Relaxed structures: P6/mmm TiB2(10-11) on Pm-3m ScAl3(100)

8 cells of TiB2(10-11) on 6 of ScAl3(100), with [10-1-2] along [010]; the film is strained by +1.1% and −1.7% in the plane and +0.2% along its normal. The learned potential PET-MAD placed the film on the substrate, for up to three pairs of terminations. DFT then relaxed up to 6 Å on each side of the interface, with the rest of the substrate held and the rest of the film rigid, and the same atoms of each slab alone.

The interface (54 Al, 96 B, 18 Sc and 48 Ti atoms), relaxed in r2SCAN+rVV10:
216
Lattice="8.1589 0 0 0 12.2383 0 0 0 36" pbc="T T F"
Al 2.038 0.002 6.509
Al 6.117 0.002 6.509
Al 0.001 2.037 6.51
Al 4.08 2.037 6.51
Al 2.038 4.082 6.509
Al 6.117 4.082 6.509
Al 0.001 6.117 6.51
Al 4.08 6.117 6.51
Al 2.038 8.161 6.509
Al 6.117 8.161 6.509
Al 0.001 10.196 6.51
Al 4.08 10.196 6.51
Sc 4.077 -0.001 8.609
Sc 8.157 -0.001 8.609
Al 2.039 2.041 8.551
Al 6.118 2.041 8.551
Sc 4.077 4.078 8.609
Sc 8.157 4.078 8.609
Al 2.039 6.12 8.551
Al 6.118 6.12 8.551
Sc 4.077 8.158 8.609
Sc 8.157 8.158 8.609
Al 2.039 10.2 8.551
Al 6.118 10.2 8.551
Al 2.04 0.001 10.639
Al 6.12 0.001 10.639
Al 4.077 2.039 10.639
Al 8.157 2.039 10.639
Al 2.04 4.08 10.639
Al 6.12 4.08 10.639
Al 4.077 6.118 10.639
Al 8.157 6.118 10.639
Al 2.04 8.159 10.639
Al 6.12 8.159 10.639
Al 4.077 10.198 10.639
Al 8.157 10.198 10.639
Al 2.04 2.039 12.661
Al 6.125 2.041 12.706
Sc 0.005 4.079 12.684
Sc 4.083 4.08 12.684
Al 2.046 6.117 12.706
Al 6.119 6.119 12.663
Sc 4.099 8.163 12.682
Sc 8.157 8.162 12.692
Al 2.042 10.199 12.685
Al 6.121 10.198 12.684
Sc 0.019 12.232 12.681
Sc 4.077 12.234 12.691
Al 0.059 2.02 14.714
Al 2.062 4.034 14.741
Al 6.142 4.125 14.735
Al 4.136 6.14 14.719
Al 2.053 8.171 14.686
Al 6.133 12.222 14.686
Al 2.062 0.022 14.781
Al 4.045 2.049 14.764
Al 8.129 6.108 14.766
Al 6.142 8.139 14.782
Al 0.019 10.233 14.766
Al 4.101 10.164 14.764
Al 6.036 2.128 16.519
Al 1.955 6.013 16.539
Al 2.167 1.939 16.846
Al 6.241 6.233 16.844
Sc 0.221 8.252 16.826
Al 6.102 9.966 16.771
Al 2.013 10.433 16.764
Sc 4.296 12.135 16.826
Sc 8 0.104 16.887
Sc 0.045 3.868 16.858
Sc 4.145 4.289 16.856
Sc 3.911 8.067 16.889
B 0.688 1.816 18.697
B 4.768 6.377 18.702
B 4.779 9.477 18.77
B 0.7 10.955 18.776
B 4.779 3.306 18.896
B 0.698 4.891 18.885
B 4.822 0.282 19.004
B 0.747 7.913 19.009
Ti 2.434 0.252 19.178
Ti 6.513 1.803 19.17
Ti 2.441 3.345 19.198
Ti 6.521 4.852 19.2
Ti 2.435 6.392 19.175
Ti 6.513 7.94 19.178
Ti 2.447 9.45 19.208
Ti 6.526 10.981 19.207
B 0.123 0.271 19.353
B 4.208 1.791 19.435
B 0.127 3.342 19.376
B 4.207 4.852 19.379
B 0.128 6.405 19.433
B 4.202 7.923 19.353
B 0.133 9.436 19.406
B 4.213 10.995 19.405
B 7.225 0.274 20.817
B 3.132 1.798 20.828
B 7.221 3.332 20.821
B 3.142 4.863 20.822
B 7.212 6.397 20.829
B 3.146 7.921 20.819
B 7.218 9.45 20.831
B 3.139 10.983 20.831
Ti 0.82 1.803 21.129
Ti 4.899 6.392 21.13
Ti 4.901 9.451 21.146
Ti 0.822 10.981 21.147
Ti 4.897 0.271 21.207
Ti 4.897 3.334 21.174
Ti 0.818 4.86 21.172
Ti 0.817 7.923 21.209
B 2.578 0.272 21.496
B 6.661 1.803 21.489
B 2.581 3.33 21.495
B 6.661 4.864 21.495
B 2.582 6.391 21.49
B 6.657 7.923 21.497
B 2.584 9.452 21.498
B 6.664 10.98 21.498
B 1.501 0.273 22.865
B 5.588 1.804 22.876
B 1.503 3.33 22.867
B 5.583 4.864 22.867
B 1.509 6.39 22.876
B 5.581 7.921 22.865
B 1.508 9.454 22.875
B 5.587 10.979 22.875
Ti 7.349 0.274 23.193
Ti 3.261 1.803 23.203
Ti 7.347 3.331 23.193
Ti 3.267 4.863 23.194
Ti 7.341 6.391 23.203
Ti 3.27 7.921 23.194
Ti 7.342 9.453 23.201
Ti 3.263 10.98 23.201
B 5.032 0.273 23.534
B 0.952 1.802 23.534
B 5.032 3.332 23.534
B 0.952 4.862 23.534
B 5.032 6.392 23.534
B 0.952 7.922 23.534
B 5.032 9.451 23.534
B 0.952 10.981 23.534
B 3.947 0.273 24.892
B 8.027 1.802 24.892
B 3.947 3.332 24.892
B 8.027 4.862 24.892
B 3.947 6.392 24.892
B 8.027 7.922 24.892
B 3.947 9.451 24.892
B 8.027 10.981 24.892
Ti 1.637 0.273 25.231
Ti 5.716 1.802 25.231
Ti 1.637 3.332 25.231
Ti 5.716 4.862 25.231
Ti 1.637 6.392 25.231
Ti 5.716 7.922 25.231
Ti 1.637 9.451 25.231
Ti 5.716 10.981 25.231
B 7.481 0.273 25.554
B 3.402 1.803 25.554
B 7.481 3.333 25.554
B 3.402 4.862 25.554
B 7.481 6.392 25.554
B 3.402 7.922 25.554
B 7.481 9.452 25.554
B 3.402 10.982 25.554
B 6.405 0.273 26.93
B 2.325 1.802 26.93
B 6.405 3.332 26.93
B 2.325 4.862 26.93
B 6.405 6.392 26.93
B 2.325 7.922 26.93
B 6.405 9.451 26.93
B 2.325 10.981 26.93
Ti 4.092 0.273 27.233
Ti 0.012 1.802 27.233
Ti 4.092 3.332 27.233
Ti 0.012 4.862 27.233
Ti 4.092 6.392 27.233
Ti 0.012 7.922 27.233
Ti 4.092 9.451 27.233
Ti 0.012 10.981 27.233
B 1.773 0.273 27.598
B 5.852 1.803 27.598
B 1.773 3.333 27.598
B 5.852 4.862 27.598
B 1.773 6.392 27.598
B 5.852 7.922 27.598
B 1.773 9.452 27.598
B 5.852 10.982 27.598
B 0.699 0.274 29.078
B 4.778 1.804 29.078
B 0.699 3.334 29.078
B 4.778 4.864 29.078
B 0.699 6.393 29.078
B 4.778 7.923 29.078
B 0.699 9.453 29.078
B 4.778 10.983 29.078
Ti 6.576 0.272 29.244
Ti 2.497 1.802 29.244
Ti 6.576 3.332 29.244
Ti 2.497 4.862 29.244
Ti 6.576 6.391 29.244
Ti 2.497 7.921 29.244
Ti 6.576 9.451 29.244
Ti 2.497 10.981 29.244
B 4.165 0.273 29.543
B 0.086 1.802 29.543
B 4.165 3.332 29.543
B 0.086 4.862 29.543
B 4.165 6.392 29.543
B 0.086 7.921 29.543
B 4.165 9.451 29.543
B 0.086 10.981 29.543

The strained slab of P6/mmm TiB2(10-11) alone (96 B and 48 Ti atoms), relaxed in r2SCAN+rVV10:
144
Lattice="8.1589 0 0 0 12.2383 0 0 0 24" pbc="T T F"
B 4.891 0.273 6.678
B 0.811 1.802 6.678
B 4.891 3.332 6.678
B 0.811 4.862 6.678
B 4.891 6.392 6.678
B 0.811 7.922 6.678
B 4.891 9.451 6.678
B 0.811 10.981 6.678
Ti 2.46 0.273 6.944
Ti 6.539 1.802 6.944
Ti 2.46 3.332 6.944
Ti 6.539 4.862 6.944
Ti 2.46 6.392 6.944
Ti 6.539 7.922 6.944
Ti 2.46 9.451 6.944
Ti 6.539 10.981 6.944
B 0.188 0.273 7.151
B 4.267 1.802 7.151
B 0.188 3.332 7.151
B 4.267 4.862 7.151
B 0.188 6.392 7.151
B 4.267 7.922 7.151
B 0.188 9.451 7.151
B 4.267 10.981 7.151
B 7.247 0.273 8.586
B 3.167 1.802 8.586
B 7.247 3.332 8.586
B 3.167 4.862 8.586
B 7.247 6.392 8.586
B 3.167 7.922 8.586
B 7.247 9.451 8.586
B 3.167 10.981 8.586
Ti 4.927 0.273 8.981
Ti 0.848 1.802 8.981
Ti 4.927 3.332 8.981
Ti 0.848 4.862 8.981
Ti 4.927 6.392 8.981
Ti 0.848 7.921 8.981
Ti 4.927 9.451 8.981
Ti 0.848 10.981 8.981
B 2.613 0.273 9.27
B 6.692 1.802 9.27
B 2.613 3.332 9.27
B 6.692 4.862 9.27
B 2.613 6.392 9.27
B 6.692 7.921 9.27
B 2.613 9.451 9.27
B 6.692 10.981 9.27
B 1.535 0.273 10.655
B 5.615 1.802 10.655
B 1.535 3.332 10.655
B 5.615 4.862 10.655
B 1.535 6.392 10.655
B 5.615 7.922 10.655
B 1.535 9.451 10.655
B 5.615 10.981 10.655
Ti 7.374 0.273 10.984
Ti 3.295 1.802 10.984
Ti 7.374 3.332 10.984
Ti 3.295 4.862 10.984
Ti 7.374 6.392 10.984
Ti 3.295 7.922 10.984
Ti 7.374 9.451 10.984
Ti 3.295 10.981 10.984
B 5.062 0.273 11.321
B 0.983 1.802 11.321
B 5.062 3.332 11.321
B 0.983 4.862 11.321
B 5.062 6.392 11.321
B 0.983 7.921 11.321
B 5.062 9.451 11.321
B 0.983 10.981 11.321
B 3.978 0.273 12.679
B 8.058 1.802 12.679
B 3.978 3.332 12.679
B 8.058 4.862 12.679
B 3.978 6.392 12.679
B 8.058 7.921 12.679
B 3.978 9.451 12.679
B 8.058 10.981 12.679
Ti 1.667 0.273 13.018
Ti 5.747 1.802 13.018
Ti 1.667 3.332 13.018
Ti 5.747 4.862 13.018
Ti 1.667 6.392 13.018
Ti 5.747 7.921 13.018
Ti 1.667 9.451 13.018
Ti 5.747 10.981 13.018
B 7.512 0.273 13.342
B 3.433 1.803 13.342
B 7.512 3.333 13.342
B 3.433 4.862 13.342
B 7.512 6.392 13.342
B 3.433 7.922 13.342
B 7.512 9.452 13.342
B 3.433 10.981 13.342
B 6.436 0.273 14.717
B 2.356 1.802 14.717
B 6.436 3.332 14.717
B 2.356 4.862 14.717
B 6.436 6.392 14.717
B 2.356 7.921 14.717
B 6.436 9.451 14.717
B 2.356 10.981 14.717
Ti 4.123 0.273 15.021
Ti 0.043 1.802 15.021
Ti 4.123 3.332 15.021
Ti 0.043 4.862 15.021
Ti 4.123 6.392 15.021
Ti 0.043 7.922 15.021
Ti 4.123 9.451 15.021
Ti 0.043 10.981 15.021
B 1.804 0.273 15.385
B 5.883 1.803 15.385
B 1.804 3.333 15.385
B 5.883 4.862 15.385
B 1.804 6.392 15.385
B 5.883 7.922 15.385
B 1.804 9.452 15.385
B 5.883 10.982 15.385
B 0.73 0.274 16.865
B 4.809 1.804 16.865
B 0.73 3.334 16.865
B 4.809 4.864 16.865
B 0.73 6.393 16.865
B 4.809 7.923 16.865
B 0.73 9.453 16.865
B 4.809 10.983 16.865
Ti 6.607 0.272 17.031
Ti 2.527 1.802 17.031
Ti 6.607 3.332 17.031
Ti 2.527 4.862 17.031
Ti 6.607 6.391 17.031
Ti 2.527 7.921 17.031
Ti 6.607 9.451 17.031
Ti 2.527 10.981 17.031
B 4.196 0.272 17.33
B 0.117 1.802 17.33
B 4.196 3.332 17.33
B 0.117 4.862 17.33
B 4.196 6.392 17.33
B 0.117 7.921 17.33
B 4.196 9.451 17.33
B 0.117 10.981 17.33

The interface (54 Al, 96 B, 18 Sc and 48 Ti atoms), relaxed in r2SCAN+rVV10:
216
Lattice="8.1589 0 0 0 12.2383 0 0 0 36" pbc="T T F"
Sc 0 0.003 6.583
Sc 4.079 0.003 6.583
Al 2.039 2.045 6.561
Al 6.119 2.045 6.561
Sc 0 4.083 6.583
Sc 4.079 4.083 6.583
Al 2.039 6.124 6.561
Al 6.119 6.124 6.561
Sc 0 8.162 6.583
Sc 4.079 8.162 6.583
Al 2.039 10.204 6.561
Al 6.119 10.204 6.561
Al 2.042 0.006 8.591
Al 6.121 0.006 8.591
Al 0 2.043 8.59
Al 4.08 2.043 8.59
Al 2.042 4.086 8.591
Al 6.121 4.086 8.591
Al 0 6.122 8.59
Al 4.08 6.122 8.59
Al 2.042 8.165 8.591
Al 6.121 8.165 8.591
Al 0 10.202 8.59
Al 4.08 10.202 8.59
Sc 0 0.001 10.665
Sc 4.079 0.001 10.665
Al 2.041 2.042 10.658
Al 6.12 2.042 10.658
Sc 0 4.08 10.665
Sc 4.079 4.08 10.665
Al 2.041 6.121 10.658
Al 6.12 6.121 10.658
Sc 0 8.16 10.665
Sc 4.079 8.16 10.665
Al 2.041 10.201 10.658
Al 6.12 10.201 10.658
Al 2.018 0.013 12.704
Al 6.116 0.001 12.702
Al 8.151 2.013 12.71
Al 4.072 2.069 12.711
Al 2.037 4.08 12.702
Al 6.097 4.069 12.704
Al 4.085 6.109 12.705
Al 8.148 6.131 12.698
Al 2.033 8.149 12.704
Al 6.112 8.171 12.704
Al 0.006 10.211 12.705
Al 4.069 10.189 12.698
Sc 4.076 0.051 14.659
Sc 8.156 4.031 14.658
Sc 4.061 8.089 14.738
Sc 8.14 8.23 14.739
Al 1.998 2.011 14.829
Al 6.079 2.07 14.829
Sc 4.02 4.114 14.794
Al 1.98 6.125 14.752
Al 6.129 6.095 14.777
Al 2.05 10.223 14.776
Al 6.059 10.195 14.751
Sc 8.1 12.204 14.793
Al 0.08 6.158 16.7
Al 4.161 10.162 16.699
Al 5.846 0.095 16.782
Al 1.763 3.987 16.783
Al 6.283 4.209 16.775
Al 6.122 7.925 16.777
Al 2.045 8.395 16.777
Al 2.201 12.107 16.775
Al 0.04 1.798 16.968
Al 4.119 2.284 16.971
Al 4.028 6.036 17.055
Al 8.106 10.28 17.056
B 5.169 1.236 18.698
B 1.089 2.838 18.697
B 5.227 4.33 18.735
B 1.064 5.843 18.689
B 5.183 7.413 18.728
B 1.104 8.9 18.728
B 5.144 10.469 18.69
B 1.147 11.983 18.736
Ti 2.837 1.263 19.143
Ti 6.917 2.812 19.143
Ti 2.88 4.329 19.105
Ti 6.924 5.866 19.098
Ti 2.845 10.446 19.098
Ti 6.959 11.984 19.106
Ti 2.846 7.389 19.155
Ti 6.926 8.923 19.155
B 0.531 1.277 19.296
B 4.611 2.797 19.296
B 4.611 5.864 19.308
B 0.527 7.395 19.331
B 4.607 8.917 19.331
B 0.532 10.449 19.308
B 0.525 4.331 19.351
B 4.605 11.982 19.351
B 7.626 1.277 20.742
B 3.546 2.797 20.742
B 3.546 5.861 20.747
B 7.622 7.389 20.749
B 3.542 8.923 20.749
B 7.626 10.452 20.747
B 7.617 4.335 20.756
B 3.538 11.978 20.756
Ti 5.301 1.265 21.06
Ti 1.222 2.809 21.059
Ti 5.3 4.33 21.081
Ti 1.221 5.857 21.051
Ti 5.303 7.394 21.083
Ti 1.224 8.918 21.083
Ti 5.3 10.455 21.051
Ti 1.221 11.982 21.082
B 2.985 1.271 21.417
B 7.065 2.803 21.417
B 2.989 4.329 21.411
B 7.061 5.862 21.412
B 2.988 7.391 21.421
B 7.068 8.922 21.421
B 2.982 10.451 21.412
B 7.069 11.984 21.411
B 1.906 1.272 22.787
B 5.985 2.802 22.787
B 1.905 4.332 22.783
B 5.986 5.861 22.788
B 1.906 7.39 22.788
B 5.985 8.922 22.788
B 1.907 10.451 22.788
B 5.984 11.981 22.784
Ti 7.747 1.27 23.112
Ti 3.667 2.804 23.112
Ti 7.75 4.333 23.116
Ti 3.668 5.859 23.112
Ti 7.747 7.39 23.116
Ti 3.668 8.922 23.116
Ti 7.748 10.453 23.112
Ti 3.67 11.98 23.116
B 5.433 1.272 23.449
B 1.354 2.802 23.449
B 5.433 4.332 23.449
B 1.354 5.862 23.449
B 5.433 7.391 23.449
B 1.354 8.921 23.449
B 5.433 10.451 23.449
B 1.354 11.981 23.449
B 4.349 1.272 24.807
B 0.27 2.802 24.807
B 4.349 4.332 24.807
B 0.27 5.862 24.807
B 4.349 7.391 24.807
B 0.27 8.921 24.807
B 4.349 10.451 24.807
B 0.27 11.981 24.807
Ti 2.038 1.272 25.146
Ti 6.118 2.802 25.146
Ti 2.038 4.332 25.146
Ti 6.118 5.862 25.146
Ti 2.038 7.391 25.146
Ti 6.118 8.921 25.146
Ti 2.038 10.451 25.146
Ti 6.118 11.981 25.146
B 7.883 1.272 25.47
B 3.803 2.802 25.47
B 7.883 4.332 25.47
B 3.803 5.862 25.47
B 7.883 7.392 25.47
B 3.803 8.921 25.47
B 7.883 10.451 25.47
B 3.803 11.981 25.47
B 6.806 1.272 26.845
B 2.727 2.802 26.845
B 6.806 4.332 26.845
B 2.727 5.862 26.845
B 6.806 7.391 26.845
B 2.727 8.921 26.845
B 6.806 10.451 26.845
B 2.727 11.981 26.845
Ti 4.493 1.272 27.149
Ti 0.414 2.802 27.149
Ti 4.493 4.332 27.149
Ti 0.414 5.862 27.149
Ti 4.493 7.391 27.149
Ti 0.414 8.921 27.149
Ti 4.493 10.451 27.149
Ti 0.414 11.981 27.149
B 2.175 1.273 27.513
B 6.254 2.802 27.513
B 2.175 4.332 27.513
B 6.254 5.862 27.513
B 2.175 7.392 27.513
B 6.254 8.922 27.513
B 2.175 10.451 27.513
B 6.254 11.981 27.513
B 1.1 1.274 28.993
B 5.18 2.804 28.993
B 1.1 4.333 28.993
B 5.18 5.863 28.993
B 1.1 7.393 28.993
B 5.18 8.923 28.993
B 1.1 10.453 28.993
B 5.18 11.982 28.993
Ti 6.978 1.272 29.159
Ti 2.898 2.802 29.159
Ti 6.978 4.331 29.159
Ti 2.898 5.861 29.159
Ti 6.978 7.391 29.159
Ti 2.898 8.921 29.159
Ti 6.978 10.451 29.159
Ti 2.898 11.98 29.159
B 4.567 1.272 29.458
B 0.487 2.802 29.458
B 4.567 4.332 29.458
B 0.487 5.861 29.458
B 4.567 7.391 29.458
B 0.487 8.921 29.458
B 4.567 10.451 29.458
B 0.487 11.981 29.458
